Relaxed structures: CdS/Hg0.1875Zn0.4375Mg0.375Se on InP(001)

Each layer is strained to the substrate's lattice, and an alloy is one quasirandom cell.

Bulk Hg0.1875Zn0.4375Mg0.375Se, strained in its (001) plane (3 Hg, 6 Mg, 16 Se and 7 Zn atoms), relaxed in r2SCAN+rVV10:
32
Lattice="8.3226 0 0 0 8.3226 0 0 0 11.5832" pbc="T T T"
Zn 4.193 0.028 0.666
Hg 8.296 0.028 0.725
Zn 4.194 4.131 0.672
Hg 8.284 4.114 0.716
Se 2.223 0.002 2.125
Se 2.223 4.159 2.128
Se 6.108 0.066 2.205
Se 6.097 4.08 2.22
Mg 2.13 2.077 3.597
Zn 6.165 2.058 3.629
Mg 2.141 6.245 3.598
Mg 6.197 6.244 3.611
Se 8.25 2.153 4.934
Se 0.01 6.18 5.003
Se 4.211 2.024 5.119
Se 4.167 6.314 5.171
Mg 4.168 4.158 6.55
Zn 4.191 0.027 6.559
Hg 8.305 0.039 6.568
Mg 8.284 4.151 6.555
Se 2.222 0.066 8.02
Se 2.082 4.11 8.006
Se 6.212 4.158 8.072
Se 6.115 8.314 8.082
Zn 2.163 2.096 9.404
Zn 6.193 2.081 9.412
Mg 2.138 6.241 9.438
Zn 6.172 6.223 9.427
Se 0.015 2.063 10.62
Se 8.248 6.243 10.702
Se 4.177 2.085 10.856
Se 4.234 6.236 10.94

A superlattice of the two layers (24 Cd, 5 Hg, 9 Mg, 24 S, 24 Se and 10 Zn atoms), relaxed in r2SCAN:
96
Lattice="8.3226 0 0 0 8.3226 0 0 0 34.8699" pbc="T T T"
Cd 8.307 0.016 0.688
Cd 8.307 4.144 0.687
Cd 4.166 0.014 0.755
Cd 4.167 4.151 0.757
S 2.056 0.012 2.17
S 6.257 0.005 2.192
S 2.055 4.152 2.17
S 6.258 4.16 2.192
Cd 2.072 2.083 3.646
Cd 2.07 6.243 3.624
Cd 6.247 6.244 3.645
Cd 6.247 2.083 3.652
S 0 2.083 5.109
S 4.158 2.082 5.095
S 0.004 6.244 5.099
S 4.153 6.244 5.085
Cd 0.001 -0.001 6.557
Cd 4.161 -0.001 6.553
Cd 0.001 4.166 6.558
Cd 4.161 4.165 6.554
S 2.08 0.002 8.011
S 6.244 0.002 8.01
S 2.08 4.163 8.012
S 6.243 4.163 8.011
Cd 2.073 2.082 9.47
Cd 6.256 2.082 9.471
Cd 2.073 6.245 9.468
Cd 6.256 6.245 9.469
S 0.005 2.082 10.949
S 4.163 2.081 10.908
S 0.005 6.245 10.943
S 4.164 6.245 10.903
Cd 0.011 -0.001 12.415
Cd 0.011 4.166 12.412
Cd 4.163 4.166 12.354
Cd 4.163 8.322 12.358
S 2.115 4.173 13.846
S 6.221 4.168 13.831
S 6.222 8.318 13.835
S 2.114 8.313 13.851
Cd 2.154 2.084 15.289
Cd 6.186 2.084 15.278
Cd 2.161 6.241 15.33
Cd 6.19 6.241 15.299
S 0.005 2.087 16.624
S 0.003 6.231 16.656
S 4.175 2.082 16.846
S 4.192 6.242 16.882
Zn 4.181 0.021 18.063
Hg 8.306 0.011 18.112
Zn 4.179 4.141 18.069
Hg 8.299 4.142 18.141
Se 2.22 8.318 19.529
Se 6.11 0.052 19.584
Se 6.091 4.106 19.607
Se 2.231 4.163 19.55
Mg 2.125 2.066 20.987
Zn 6.164 2.063 20.987
Mg 2.143 6.252 21.006
Mg 6.193 6.253 21.017
Se 8.243 2.148 22.305
Se 0.007 6.162 22.392
Se 4.214 2.023 22.486
Se 4.166 6.3 22.563
Zn 4.189 0.027 23.917
Hg 8.299 0.032 23.935
Mg 4.178 4.139 23.927
Mg 8.289 4.128 23.934
Se 2.221 0.062 25.38
Se 2.088 4.102 25.369
Se 6.217 4.156 25.44
Se 6.107 8.315 25.445
Zn 2.16 2.088 26.764
Zn 6.188 2.078 26.775
Mg 2.143 6.235 26.785
Zn 6.166 6.227 26.791
Se 0.01 2.058 27.976
Se 8.253 6.253 28.044
Se 4.172 2.087 28.222
Se 4.225 6.236 28.301
Zn 4.189 0.028 29.613
Zn 4.189 4.133 29.624
Hg 8.281 4.124 29.63
Hg 8.29 0.025 29.667
Se 2.217 0.001 31.074
Se 2.202 4.159 31.064
Se 6.104 0.066 31.157
Se 6.114 4.088 31.153
Mg 2.097 2.084 32.529
Mg 2.118 6.238 32.532
Zn 6.182 2.075 32.569
Mg 6.209 6.237 32.554
Se 8.252 2.077 33.903
Se 4.19 2.085 34
Se 0.007 6.244 33.955
Se 4.157 6.24 34.043
